Relaxed structures from a DFT study of an As dangling bond (backed by two Ga and one In) near the interface of Al2O3 on In0.5Ga0.5As(110)

They can include metastable forms and reference structures, such as a clean host or a free molecule. Learned potentials proposed many of the starting structures, and made any amorphous part.

A reaction's end (Al60As54Ga30H5In24O90, charge +1), relaxed in r2SCAN:
263
Lattice="11.849 0 0 0 12.4576 0 0.4713 -0.3127 30.4117" pbc="T T T"
As 1.743 4.08 0.162
As 1.763 8.18 0.233
As 7.397 8.281 0.215
As 1.732 12.39 0.336
As 7.851 4.104 0.446
As 7.52 12.269 0.412
Ga 3.199 6.102 0.495
Ga 9.011 1.733 0.691
Ga 8.891 6.436 0.666
Ga 8.869 10.175 0.736
Ga 2.847 10.26 0.827
Ga 2.866 2.048 0.879
In 0.268 4.108 2.331
In 0.301 8.185 2.4
H 8.852 12.316 2.354
In 6.167 4.125 2.482
In 6.092 8.205 2.469
In 0.238 12.328 2.495
As 10.537 2.026 2.631
As 4.492 6.147 2.615
As 10.47 6.174 2.551
As 10.498 10.21 2.629
As 4.503 10.297 2.645
In 6.082 12.372 2.58
As 4.558 2.049 2.655
H 9.319 12.38 2.936
As 1.734 4.09 4.573
As 7.705 4.091 4.63
Ga 9.086 6.153 4.626
As 1.772 8.214 4.609
As 7.68 8.216 4.597
Ga 3.132 2.026 4.686
Ga 9.068 2.003 4.667
Ga 3.15 6.126 4.653
Ga 3.118 10.291 4.674
Ga 9.06 10.27 4.66
As 1.781 12.391 4.65
As 7.662 12.381 4.731
In 0.154 -0.056 6.696
In 0.164 4.087 6.671
In 6.105 4.093 6.711
As 4.483 6.159 6.734
As 10.406 6.166 6.724
In 0.156 8.234 6.664
In 6.093 8.222 6.68
As 4.487 10.307 6.734
As 10.41 10.322 6.734
In 6.051 -0.055 6.773
As 4.474 2.04 6.777
As 10.405 2.024 6.759
As 1.734 -0.055 8.796
As 7.665 -0.052 8.85
Ga 3.09 2.027 8.834
Ga 9.035 2.017 8.827
As 1.715 4.099 8.794
As 7.669 4.092 8.822
Ga 3.095 6.16 8.775
Ga 9.044 6.159 8.802
As 1.724 8.242 8.771
As 7.676 8.24 8.779
Ga 3.09 10.31 8.762
Ga 9.027 10.321 8.775
As 4.468 6.162 10.821
In 6.065 8.227 10.846
As 4.486 10.32 10.791
As 10.367 10.336 10.846
In 6.04 -0.039 10.91
In 11.98 -0.045 10.871
As 4.445 2.031 10.918
As 10.369 2.03 10.923
In 6.067 4.088 10.903
In 11.987 4.088 10.897
As 10.383 6.17 10.895
In 11.975 8.254 10.854
Ga 3.149 10.315 12.848
Ga 8.91 10.346 12.844
As 1.764 -0.084 12.927
Ga 3.117 6.164 12.875
As 1.758 8.25 12.902
As 7.588 -0.016 13.02
Ga 3.114 2.01 13.023
Ga 8.977 2.03 12.999
As 1.758 4.092 12.963
As 7.606 4.11 13.028
Ga 8.999 6.165 12.966
As 7.615 8.228 12.953
As 10.265 10.29 14.845
In 11.854 -0.114 14.864
In 11.935 8.315 14.929
As 4.553 10.378 14.862
As 10.442 2.037 15.009
As 4.379 6.166 14.985
As 10.421 6.166 15.004
In 6.005 8.213 15.042
In 12.033 4.095 15.057
As 4.441 2.017 15.159
In 6.014 4.091 15.152
In 6.181 -0.011 15.286
Ga 2.61 6.469 16.69
Ga 3 10.326 16.729
As 1.606 -0.068 16.914
Ga 8.906 10.244 16.908
Ga 2.787 2.059 17.025
As 7.924 3.818 17.01
Ga 9.015 6.016 17.029
As 1.368 8.5 17.134
As 7.561 8.058 17.169
As 1.495 4.284 17.323
As 7.801 -0.037 17.376
Ga 9.632 1.75 17.371
H 3.977 10.446 17.963
H 7.146 3.995 18.299
O 3.574 6.656 18.329
O 10.312 10.007 18.27
O 10.836 2.849 18.467
O 3.384 1.466 18.888
O 9.964 5.561 18.862
O 10.45 0.52 18.996
O 4.965 4.078 19.134
Al 11.345 4.472 19.125
Al 10.958 11.366 19.19
Al 2.089 0.154 19.285
Al 3.779 5.298 19.407
Al 3.848 7.861 19.583
Al 7.02 8.456 19.618
O 5.147 9.044 19.573
Al 9.723 9.114 19.709
O 8.03 9.888 19.67
O 0.768 11.201 19.713
O 8.742 7.674 19.867
Al 11.16 1.845 19.977
Al 4.008 2.694 19.989
O 6.25 11.585 20.045
O 2.758 4.096 20.232
O 3.178 11.286 20.233
O 1.091 1.374 20.267
Al 8.98 6.042 20.257
O 2.272 8.373 20.336
Al 4.84 10.63 20.333
O 5.92 2.303 20.399
Al 6.229 4.021 20.393
O 0.68 5.701 20.402
O 7.329 5.396 20.532
O 4.504 6.513 20.528
Al 1.857 10.118 20.52
O 11.267 8.555 20.642
O 10.052 10.765 20.745
Al 6.298 0.684 20.764
O 10.921 3.617 20.754
Al 8.08 11.203 20.766
Al 0.761 7.401 20.893
O 8.033 0.532 21.098
O 6.678 7.955 21.387
Al 1.641 4.618 21.5
Al 5.922 6.326 21.61
O 10.644 1.186 21.676
O 3.532 2.144 21.667
Al 1.84 1.789 21.801
O 5.427 4.503 21.914
O 9.801 5.941 21.876
Al 11.152 9.958 21.963
O 5.231 0.413 22.08
O 1.158 9.968 22.135
O 4.963 10.197 22.1
Al 8.989 1.411 22.237
Al 10.181 4.208 22.255
O 7.738 10.487 22.39
O 1.12 3.204 22.526
Al 6.433 9.258 22.549
O 8.719 3.146 22.608
O 2.604 5.449 22.714
O 0.546 7.081 22.703
O 1.386 0.498 22.949
Al 4.799 1.971 22.999
Al 10.605 7.152 23.011
Al 11.439 0.421 23.06
O 5.182 6.595 23.178
O 10.391 8.88 23.158
Al 4.738 11.612 23.25
Al 4.305 5.031 23.342
O 11.01 11.238 23.292
O 8.915 0.436 23.713
O 11.11 4.398 23.727
Al 1.936 9.656 23.695
O 2.873 8.18 23.815
O 6.432 1.97 23.893
Al 1.942 6.621 23.921
O 4.245 3.415 24.04
Al 7.94 11.38 23.951
O 4.055 0.734 24.145
Al 7.574 3.309 24.118
O 3.171 10.891 24.11
O 6.111 8.744 24.182
O 6.244 11.7 24.198
Al 0.437 2.994 24.308
O 11.149 1.562 24.364
Al 4.506 7.653 24.405
Al 2.319 0.558 24.473
O 10.105 6.724 24.636
Al 10.696 10.024 24.589
O 6.895 4.759 24.661
O 3.574 6.027 24.911
O 0.674 9.659 24.896
O 8.842 10.258 24.949
O 2.031 2.23 24.963
Al 6.021 0.684 25.283
Al 9.467 1.272 25.252
Al 11.211 5.343 25.274
O 8.798 2.924 25.352
O 0.886 6.403 25.399
Al 3.665 2.786 25.574
O 12.066 3.846 25.863
Al 6.532 8.515 25.901
Al 3.279 10.998 25.946
O 2.016 -0.217 26.016
O 7.726 0.476 25.98
O 7.503 7.017 26.076
O 4.8 8.171 26.128
Al 9.252 7.037 26.173
O 4.995 1.807 26.325
Al 6.831 5.315 26.298
O 4.882 11.412 26.282
O 10.76 10.293 26.361
Al 3.76 5.608 26.643
O 2.969 3.985 26.736
O 10.184 5.656 26.775
O 2.49 9.686 26.815
Al 0.632 9.927 26.767
Al 8.964 10.097 26.778
O 10.09 1.449 26.884
O 7.112 9.825 26.927
O 5.35 5.437 27.085
Al 8.971 3.055 27.161
Al 1.161 6.814 27.154
Al 1.299 3.667 27.253
O 9.425 8.373 27.305
O 2.88 6.955 27.445
O 7.72 4.321 27.497
Al 3.717 8.559 27.518
O 12.132 8.269 27.615
Al 5.712 10.73 27.681
Al 1.726 0.331 27.766
Al 7.885 0.327 27.778
O 0.917 1.983 27.826
O 9.092 11.478 27.927
O 0.73 5.263 27.968
O 0.496 11.452 27.956
Al 4.922 1.236 28.073
O 6.205 -0.099 28.221
O 3.345 0.593 28.227
Al 11.061 1.861 28.271
O 8.017 1.996 28.265
O 10.383 3.513 28.342
Al 10.839 5.21 28.364
O 4.707 9.576 28.499
Al 10.633 8.261 28.647
Al 10.717 11.475 28.772
Al 6.942 3.32 28.871
O 5.408 2.581 29.038
O 10.506 6.604 29.373
O 10.714 0.683 29.513
O 10.573 9.824 29.5
H 4.748 5.823 29.772

A reaction's end (Al60As54Ga30H5In24O90, charge +1), relaxed in r2SCAN:
263
Lattice="11.849 0 0 0 12.4576 0 0.4713 -0.3127 30.4117" pbc="T T T"
As 1.611 4.161 0.103
As 1.569 8.182 0.148
As 7.369 8.262 0.155
As 1.633 12.429 0.293
As 7.836 4.147 0.406
Ga 3.095 6.189 0.46
Ga 9.091 1.919 0.64
Ga 8.918 6.46 0.641
Ga 8.955 10.007 0.725
Ga 2.676 10.24 0.74
Ga 2.72 2.139 0.791
As 7.773 12.277 0.829
In 5.434 12.402 2.022
H 8.3 12.284 2.246
In 0.237 4.144 2.348
In 0.287 8.209 2.439
In 6.1 8.187 2.444
In 6.167 4.194 2.471
In 0.194 12.358 2.49
As 10.513 2.03 2.615
As 4.412 2.203 2.575
As 4.442 6.163 2.562
As 10.441 6.201 2.552
As 4.346 10.169 2.552
As 10.469 10.246 2.628
H 6.766 -0.036 3.765
As 1.714 4.12 4.563
As 7.672 4.114 4.62
Ga 9.058 6.183 4.634
As 1.764 8.22 4.612
As 7.641 8.23 4.584
As 1.732 12.399 4.624
Ga 3.062 2.039 4.702
Ga 9.09 2.097 4.66
Ga 3.154 6.154 4.657
Ga 9.076 10.234 4.666
Ga 3.07 10.325 4.697
As 7.794 12.403 4.893
In 0.144 -0.051 6.717
As 4.453 2.043 6.748
As 10.405 2.03 6.742
In 0.153 4.109 6.682
In 6.086 4.1 6.731
As 4.474 6.159 6.728
As 10.387 6.17 6.715
In 0.15 8.232 6.687
In 6.077 8.227 6.705
As 4.478 10.308 6.711
As 10.406 10.317 6.726
In 6.016 -0.044 6.868
As 1.733 -0.056 8.791
Ga 3.077 2.035 8.835
Ga 9.033 2.029 8.83
As 1.715 4.104 8.787
As 7.666 4.092 8.816
Ga 3.091 6.17 8.785
Ga 9.036 6.168 8.812
As 1.725 8.245 8.772
As 7.673 8.241 8.779
Ga 3.09 10.318 8.771
Ga 9.026 10.322 8.793
As 7.673 -0.05 8.873
As 4.471 6.16 10.819
As 4.491 10.318 10.789
As 10.374 10.327 10.846
In 11.984 -0.053 10.882
In 6.043 -0.036 10.944
As 4.444 2.025 10.905
As 10.379 2.023 10.904
In 6.063 4.086 10.907
In 11.989 4.086 10.901
As 10.389 6.164 10.89
In 6.065 8.229 10.86
In 11.983 8.251 10.871
As 1.768 -0.092 12.932
Ga 3.119 6.166 12.876
As 1.767 8.251 12.911
Ga 3.164 10.316 12.859
Ga 8.92 10.348 12.856
As 7.6 -0.017 13.031
Ga 3.117 2.002 13.023
Ga 8.988 2.028 12.985
As 1.771 4.088 12.958
As 7.616 4.106 13.019
Ga 9.004 6.167 12.965
As 7.625 8.225 12.955
In 11.856 -0.119 14.871
In 11.949 8.322 14.947
As 10.27 10.286 14.859
As 4.58 10.387 14.865
As 10.459 2.041 14.983
In 12.045 4.095 15.048
As 4.385 6.16 14.982
As 10.438 6.167 14.998
In 6.005 8.211 15.042
In 6.01 4.083 15.137
As 4.456 1.997 15.155
In 6.229 -0.009 15.321
Ga 2.617 6.461 16.689
Ga 3.032 10.323 16.734
As 1.615 -0.087 16.919
Ga 8.914 10.265 16.922
Ga 2.799 2.036 17.018
As 7.926 3.831 16.988
Ga 9.018 6.024 17.01
As 1.392 8.497 17.148
As 7.572 8.063 17.165
Ga 9.599 1.76 17.314
As 1.505 4.266 17.323
As 7.808 -0.021 17.443
H 4.006 10.457 17.974
H 7.16 3.987 18.287
O 3.587 6.634 18.328
O 10.324 9.982 18.28
O 10.818 2.816 18.449
O 3.398 1.442 18.896
O 9.973 5.54 18.852
O 10.464 0.483 19.023
O 4.976 4.055 19.135
Al 11.34 4.434 19.089
Al 10.972 11.339 19.197
Al 2.099 0.133 19.284
Al 3.785 5.273 19.399
Al 3.854 7.836 19.584
Al 7.031 8.432 19.61
O 5.154 9.014 19.574
Al 9.731 9.093 19.715
O 8.039 9.862 19.678
O 0.78 11.176 19.725
O 8.753 7.651 19.87
Al 11.165 1.817 19.958
Al 4.02 2.673 19.99
O 6.257 11.553 20.067
O 2.77 4.072 20.235
Al 8.992 6.018 20.248
O 3.189 11.271 20.246
O 1.102 1.354 20.269
Al 4.845 10.601 20.321
O 5.929 2.287 20.413
Al 6.238 4.003 20.392
O 0.702 5.693 20.411
O 2.287 8.357 20.352
O 7.34 5.377 20.535
O 4.51 6.486 20.53
Al 1.872 10.101 20.532
O 10.938 3.598 20.737
O 11.272 8.532 20.664
Al 6.306 0.662 20.757
O 10.059 10.74 20.757
Al 8.089 11.186 20.76
Al 0.776 7.386 20.894
O 8.038 0.513 21.105
O 6.687 7.935 21.386
Al 1.651 4.604 21.494
Al 5.932 6.308 21.607
O 10.662 1.179 21.685
O 3.544 2.134 21.678
Al 1.854 1.776 21.796
O 5.44 4.484 21.92
O 9.816 5.923 21.87
Al 11.161 9.946 21.97
O 5.24 0.403 22.084
O 4.963 10.173 22.099
Al 9.003 1.393 22.229
Al 10.201 4.191 22.239
O 1.17 9.962 22.15
O 7.746 10.472 22.393
O 1.133 3.189 22.528
Al 6.442 9.242 22.54
O 8.736 3.129 22.606
O 2.611 5.431 22.719
O 0.556 7.075 22.709
O 1.413 0.489 22.962
Al 4.817 1.967 22.995
Al 10.614 7.148 22.996
Al 11.466 0.411 23.054
O 5.189 6.583 23.176
O 10.403 8.876 23.179
Al 4.749 11.592 23.233
Al 4.312 5.019 23.335
O 11.018 11.236 23.299
O 8.92 0.426 23.715
O 11.12 4.377 23.722
Al 1.947 9.657 23.709
O 2.877 8.176 23.827
O 6.442 1.958 23.897
Al 1.948 6.614 23.911
Al 7.939 11.371 23.947
Al 7.591 3.292 24.107
O 4.265 3.409 24.052
O 3.193 10.887 24.131
O 4.087 0.729 24.169
O 6.122 8.731 24.178
O 6.239 11.669 24.201
Al 0.457 2.986 24.301
O 11.174 1.546 24.369
Al 4.514 7.644 24.401
Al 2.342 0.558 24.487
O 10.113 6.708 24.621
Al 10.698 10.032 24.598
O 6.927 4.749 24.654
O 3.585 6.023 24.914
O 0.68 9.678 24.912
O 2.051 2.229 24.971
O 8.844 10.26 24.962
Al 9.504 1.266 25.224
Al 5.991 0.664 25.267
O 8.815 2.904 25.349
Al 11.217 5.33 25.259
O 0.892 6.391 25.388
Al 3.685 2.784 25.584
O 12.072 3.833 25.861
Al 6.542 8.51 25.894
O 2.051 -0.208 26.042
O 7.699 0.456 25.969
Al 3.314 11.01 25.963
O 7.51 7.012 26.073
O 4.808 8.18 26.127
Al 9.26 7.031 26.151
Al 6.84 5.309 26.282
O 4.91 11.461 26.33
O 5.011 1.802 26.35
O 10.757 10.325 26.379
Al 3.771 5.606 26.642
O 2.983 3.983 26.745
O 10.18 5.643 26.76
O 2.508 9.703 26.827
Al 0.643 9.945 26.762
Al 8.964 10.095 26.789
O 10.075 1.392 26.882
O 7.118 9.813 26.935
Al 8.969 3.039 27.149
O 5.364 5.43 27.081
Al 1.172 6.815 27.131
Al 1.31 3.666 27.249
O 9.439 8.367 27.288
O 2.889 6.958 27.437
O 7.717 4.298 27.48
Al 3.726 8.56 27.517
O 12.14 8.275 27.576
Al 7.901 0.33 27.727
Al 5.738 10.723 27.705
Al 1.751 0.323 27.801
O 0.932 1.971 27.818
O 0.73 5.27 27.943
O 0.493 11.461 27.96
O 9.054 11.457 27.999
Al 4.951 1.209 28.088
Al 11.075 1.848 28.237
O 6.266 -0.134 28.325
O 3.374 0.576 28.268
O 8.027 1.98 28.276
O 10.389 3.495 28.31
Al 10.846 5.199 28.34
O 4.715 9.574 28.506
Al 10.66 8.248 28.614
Al 6.937 3.315 28.845
Al 10.717 11.475 28.771
O 5.421 2.558 29.055
O 10.507 6.597 29.35
O 10.683 0.705 29.508
O 10.581 9.809 29.494
H 4.645 5.888 29.735

A reaction's end (Al60As54Ga30H5In24O90, charge +1), relaxed in r2SCAN:
263
Lattice="11.849 0 0 0 12.4576 0 0.4713 -0.3127 30.4117" pbc="T T T"
As 1.729 4.091 0.151
As 1.734 8.205 0.219
As 7.383 8.273 0.201
As 1.763 12.413 0.285
As 7.852 4.088 0.451
Ga 3.169 6.124 0.485
As 7.552 12.261 0.453
Ga 9.017 1.7 0.713
Ga 8.883 6.429 0.663
Ga 8.853 10.162 0.728
Ga 2.855 10.27 0.795
Ga 2.888 2.074 0.856
In 0.255 4.112 2.324
In 0.271 8.234 2.388
In 0.265 12.343 2.43
In 6.16 4.144 2.474
As 10.469 6.194 2.544
In 6.078 8.208 2.454
As 10.521 2.014 2.614
As 4.561 2.064 2.647
As 4.472 6.156 2.598
As 4.499 10.304 2.623
As 10.453 10.277 2.595
In 6.071 12.381 2.559
H 10.651 0.259 4.448
As 1.726 4.091 4.564
As 7.694 4.121 4.622
Ga 3.131 6.135 4.638
Ga 9.091 6.171 4.623
As 1.761 8.238 4.589
As 7.666 8.217 4.58
Ga 9.032 10.269 4.634
As 1.78 12.401 4.639
Ga 3.133 2.028 4.678
Ga 9.044 2.036 4.657
Ga 3.121 10.31 4.659
As 7.675 12.397 4.658
H 10.532 12.083 4.826
In 6.076 -0.043 6.724
In 0.162 4.097 6.669
In 6.1 4.108 6.71
As 4.472 6.172 6.718
As 10.411 6.179 6.719
In 0.159 8.247 6.656
In 6.09 8.23 6.676
As 4.499 10.324 6.715
As 10.412 10.331 6.73
In 0.199 -0.041 6.753
As 4.484 2.045 6.764
As 10.407 2.035 6.761
As 1.775 -0.047 8.832
As 7.673 -0.041 8.821
Ga 3.114 2.044 8.834
Ga 9.039 2.034 8.82
As 1.724 4.104 8.786
As 7.669 4.106 8.818
Ga 3.098 6.17 8.768
Ga 9.049 6.169 8.798
As 7.676 8.245 8.772
As 1.732 8.255 8.761
Ga 3.116 10.312 8.757
Ga 9.028 10.325 8.767
As 4.47 6.168 10.817
In 6.074 8.228 10.846
In 11.985 8.261 10.847
As 4.502 10.323 10.79
As 10.372 10.341 10.837
In 6.053 -0.032 10.888
In 11.983 -0.04 10.881
As 4.46 2.039 10.919
As 10.374 2.037 10.917
In 6.076 4.1 10.905
In 11.996 4.093 10.891
As 10.392 6.176 10.889
Ga 3.158 10.318 12.843
Ga 8.919 10.349 12.839
As 1.77 -0.082 12.933
Ga 3.121 6.167 12.872
As 1.764 8.255 12.898
As 7.596 -0.013 13.005
Ga 3.121 2.013 13.021
Ga 8.985 2.033 12.995
As 1.764 4.094 12.96
As 7.617 4.115 13.028
Ga 9.014 6.168 12.965
As 7.627 8.229 12.95
As 10.271 10.289 14.844
In 11.859 -0.114 14.869
In 11.946 8.32 14.931
As 4.564 10.378 14.855
As 10.447 2.037 15.007
As 4.386 6.167 14.981
As 10.432 6.169 15.006
In 6.013 8.212 15.038
In 6.021 4.091 15.149
In 12.04 4.095 15.056
As 4.448 2.017 15.159
In 6.19 -0.009 15.273
Ga 2.618 6.467 16.69
Ga 3.018 10.332 16.728
As 1.613 -0.07 16.915
Ga 8.91 10.238 16.907
Ga 2.792 2.058 17.027
As 7.927 3.817 17.01
Ga 9.019 6.013 17.028
As 1.385 8.505 17.133
As 7.564 8.054 17.17
As 1.499 4.282 17.324
As 7.806 -0.041 17.367
Ga 9.634 1.75 17.37
H 4 10.462 17.957
H 7.148 3.998 18.297
O 3.579 6.649 18.331
O 10.312 10.001 18.272
O 10.839 2.843 18.468
O 3.385 1.461 18.892
O 9.965 5.555 18.864
O 10.449 0.514 19
O 4.967 4.071 19.139
Al 11.345 4.466 19.126
Al 10.957 11.36 19.193
Al 2.09 0.148 19.287
Al 3.78 5.291 19.409
Al 3.847 7.854 19.587
Al 7.019 8.45 19.62
O 5.146 9.037 19.574
Al 9.723 9.108 19.711
O 8.03 9.882 19.671
O 0.767 11.195 19.715
O 8.741 7.668 19.87
Al 11.16 1.839 19.979
Al 4.008 2.688 19.994
O 6.25 11.58 20.047
O 2.758 4.09 20.235
O 3.177 11.279 20.233
O 1.091 1.367 20.27
Al 8.979 6.035 20.259
O 2.271 8.366 20.338
Al 4.84 10.624 20.332
O 5.92 2.296 20.407
Al 6.229 4.014 20.399
O 0.68 5.694 20.405
O 7.329 5.39 20.537
O 4.503 6.506 20.532
Al 1.856 10.111 20.522
O 11.267 8.548 20.643
O 10.051 10.757 20.747
Al 6.297 0.677 20.77
O 10.92 3.609 20.755
Al 8.079 11.196 20.769
Al 0.761 7.394 20.895
O 8.031 0.525 21.103
O 6.676 7.949 21.39
Al 1.641 4.611 21.503
Al 5.92 6.32 21.614
O 10.645 1.179 21.68
O 3.53 2.139 21.672
Al 1.839 1.782 21.804
O 5.427 4.496 21.919
O 9.801 5.934 21.878
Al 11.152 9.951 21.965
O 5.226 0.406 22.084
O 1.158 9.962 22.137
O 4.961 10.19 22.101
Al 8.989 1.403 22.241
Al 10.181 4.2 22.257
O 7.736 10.479 22.392
O 1.119 3.197 22.53
O 8.719 3.139 22.612
Al 6.431 9.251 22.552
O 2.604 5.442 22.718
O 0.544 7.074 22.705
O 1.386 0.491 22.954
Al 4.798 1.965 23.004
Al 10.604 7.145 23.013
Al 11.439 0.414 23.064
O 5.181 6.589 23.183
O 10.39 8.873 23.159
Al 4.304 5.024 23.347
O 11.008 11.231 23.295
Al 4.736 11.603 23.253
O 8.915 0.428 23.717
O 11.108 4.389 23.73
Al 1.936 9.65 23.698
O 2.871 8.173 23.818
O 6.432 1.963 23.893
Al 1.94 6.615 23.923
O 4.245 3.409 24.046
Al 7.938 11.373 23.953
Al 7.574 3.3 24.122
O 3.172 10.884 24.114
O 4.056 0.728 24.153
O 6.108 8.738 24.185
O 6.242 11.692 24.2
Al 0.437 2.986 24.313
O 11.15 1.553 24.37
Al 4.504 7.646 24.409
Al 2.317 0.552 24.478
O 10.104 6.717 24.638
Al 10.693 10.017 24.591
O 6.896 4.75 24.666
O 3.572 6.02 24.915
O 0.672 9.651 24.898
O 2.031 2.223 24.968
O 8.839 10.249 24.951
Al 6.019 0.677 25.282
Al 9.469 1.263 25.256
Al 11.209 5.334 25.276
O 8.797 2.915 25.357
O 0.883 6.395 25.401
Al 3.666 2.779 25.58
O 12.064 3.838 25.868
Al 6.529 8.507 25.904
O 2.008 -0.227 26.018
O 7.723 0.466 25.981
Al 3.279 10.996 25.953
O 7.499 7.008 26.079
O 4.797 8.165 26.133
Al 9.249 7.029 26.173
O 5.005 1.806 26.329
Al 6.828 5.305 26.303
O 4.883 11.41 26.288
O 10.756 10.288 26.362
Al 3.756 5.601 26.647
O 2.967 3.977 26.742
O 10.178 5.645 26.776
O 2.489 9.682 26.818
Al 0.63 9.922 26.767
Al 8.961 10.088 26.779
O 10.086 1.437 26.892
O 7.109 9.816 26.93
O 5.346 5.427 27.088
Al 8.966 3.046 27.165
Al 1.158 6.807 27.155
Al 1.296 3.659 27.259
O 9.422 8.364 27.304
O 2.876 6.949 27.446
O 7.714 4.311 27.503
Al 3.713 8.553 27.524
O 12.127 8.263 27.613
Al 5.712 10.722 27.686
Al 1.722 0.323 27.774
Al 7.885 0.319 27.776
O 0.912 1.974 27.833
O 9.085 11.468 27.931
O 0.724 5.258 27.969
O 0.49 11.443 27.956
Al 4.929 1.228 28.074
O 6.21 -0.111 28.235
O 3.348 0.591 28.205
Al 11.056 1.852 28.28
O 8.011 1.986 28.268
O 10.378 3.505 28.346
Al 10.834 5.203 28.365
O 4.703 9.571 28.506
Al 10.63 8.254 28.646
Al 10.712 11.466 28.772
Al 6.939 3.308 28.879
O 5.404 2.568 29.052
O 10.5 6.598 29.373
O 10.709 0.671 29.521
O 10.565 9.816 29.502
H 4.713 5.855 29.758
